Relaxed surfaces of Y3Tl (Pm-3m)

Miller indices refer to the conventional cell with roughly a = 4.9 Å. A slab's termination, or an adsorbate's site, needn't be the most stable one. Unless it was free, the lattice is the bulk crystal's, which may come from another functional.

A (100) slab (2 Tl and 6 Y atoms, net moment 2.9 μB), relaxed in RPBE with the first 4 atoms held:
8
Lattice="4.941 0 0 0 4.941 0 0 0 22.7115" pbc="T T F"
Y 2.471 2.471 6.316
Tl 0 0 6.632
Y 2.471 0 8.871
Y 0 2.471 8.871
Tl 0 0 11.435
Y 2.471 2.471 11.442
Y 2.471 0 13.821
Y 0 2.471 13.821

A (100) slab with N added as an adsorbate (1 N, 2 Tl and 6 Y atoms, net moment 2.9 μB), relaxed in RPBE with the first 4 atoms held:
9
Lattice="4.941 0 0 0 4.941 0 0 0 22.7115" pbc="T T F"
Y 2.471 0 6.487
Y 0 2.471 6.487
Tl 0 0 8.871
Y 2.471 2.471 8.871
Y 2.471 0 11.308
Y 0 2.471 11.308
N 2.471 2.471 11.349
Tl 0 0 13.497
Y 2.471 2.471 13.665

A (100) slab (3 Tl and 9 Y atoms, net moment 5.3 μB), relaxed in r2SCAN with the first 4 atoms held:
12
Lattice="4.8731 0 0 0 4.8731 0 0 0 27.4827" pbc="T T F"
Tl 0 0 12.523
Y 2.437 2.437 12.523
Y 2.437 0 14.96
Y 0 2.437 14.96
Y 2.437 2.437 7.439
Tl 0 0 7.846
Y 2.437 0 10.015
Y 0 2.437 10.015
Y 2.437 2.437 17.432
Tl 0 0 17.455
Y 2.437 0 19.786
Y 0 2.437 19.786

A (111) slab (4 Tl and 12 Y atoms, net moment 5.8 μB), relaxed in r2SCAN:
16
Lattice="6.8915 0 0 3.4458 5.9683 0 0 0 23.7404" pbc="T T F"
Y 5.185 2.993 7.658
Y 8.598 2.993 7.658
Y 6.892 5.95 7.658
Tl 0 0 7.768
Tl 6.892 3.979 10.426
Y 1.733 1 10.45
Y 5.159 1 10.45
Y 3.446 3.967 10.45
Tl 3.446 1.989 13.315
Y 6.892 2.001 13.29
Y 5.179 4.968 13.29
Y 8.604 4.968 13.29
Tl 0 0 15.973
Y 3.446 0.019 16.083
Y 1.739 2.975 16.083
Y 5.153 2.975 16.083

A (221) slab (7 Tl and 21 Y atoms, net moment 13.7 μB), relaxed in r2SCAN:
28
Lattice="6.8915 0 0 3.4458 10.3373 0 0 0 26.6705" pbc="T T F"
Y 3.325 1.542 7.965
Y 3.321 9.656 8.443
Tl 6.768 9.022 8.807
Y 5.03 6.451 9.273
Y 8.506 6.451 9.274
Y 6.768 3.157 9.467
Tl 3.322 3.625 10.133
Y 1.579 0.611 10.972
Y 5.067 0.611 10.973
Tl 3.322 8.082 11.654
Y 6.768 8.011 11.911
Y 5.09 5.076 12.388
Y 8.445 5.076 12.389
Y 3.322 2.297 13.335
Tl 6.768 2.297 13.335
Y 4.999 9.856 14.282
Y 8.536 9.856 14.282
Y 3.322 6.921 14.76
Tl 6.768 6.849 15.017
Y 1.579 3.984 15.699
Y 5.067 3.983 15.697
Tl 3.322 0.969 16.538
Y 6.768 1.438 17.204
Y 5.06 8.481 17.397
Y 8.476 8.48 17.397
Tl 3.323 5.909 17.863
Y 6.767 5.275 18.227
Y 3.325 3.052 18.706

A (211) slab (12 Tl and 36 Y atoms, net moment 15.7 μB), relaxed in r2SCAN:
48
Lattice="6.8915 0 0 0 16.8808 0 0 0 27.2365" pbc="T T F"
Y 1.684 0.217 7.863
Y 5.207 0.217 7.863
Y 3.446 2.962 8.549
Tl 0 2.81 8.772
Y 3.446 10.764 8.759
Tl 0 11.399 8.936
Y 1.734 13.991 9.494
Y 5.158 13.991 9.494
Y 1.698 5.671 9.713
Y 5.193 5.671 9.713
Y 0 8.604 10.296
Tl 3.446 0.022 10.661
Tl 3.446 8.316 10.672
Y 0 16.724 10.807
Y 1.732 2.787 11.573
Y 5.159 2.787 11.573
Y 1.737 11.301 11.704
Y 5.155 11.301 11.704
Y 3.446 14.18 12.507
Tl 0 5.618 12.582
Tl 0 14.074 12.645
Y 3.446 5.54 12.658
Y 1.69 8.368 13.478
Y 5.201 8.368 13.478
Y 1.756 0.072 13.758
Y 5.136 0.072 13.758
Y 0 2.901 14.579
Tl 3.446 11.247 14.592
Tl 3.446 2.822 14.654
Y 0 11.141 14.729
Y 1.709 14.02 15.533
Y 5.182 14.02 15.533
Y 1.714 5.653 15.664
Y 5.178 5.653 15.664
Y 3.446 8.597 16.43
Tl 0 0.124 16.564
Tl 0 8.419 16.576
Y 3.446 16.717 16.941
Y 1.748 2.769 17.523
Y 5.144 2.769 17.523
Y 1.712 11.331 17.743
Y 5.18 11.331 17.743
Tl 3.446 13.922 18.3
Tl 3.446 5.63 18.464
Y 0 14.557 18.477
Y 0 5.478 18.687
Y 1.761 8.223 19.374
Y 5.13 8.223 19.374
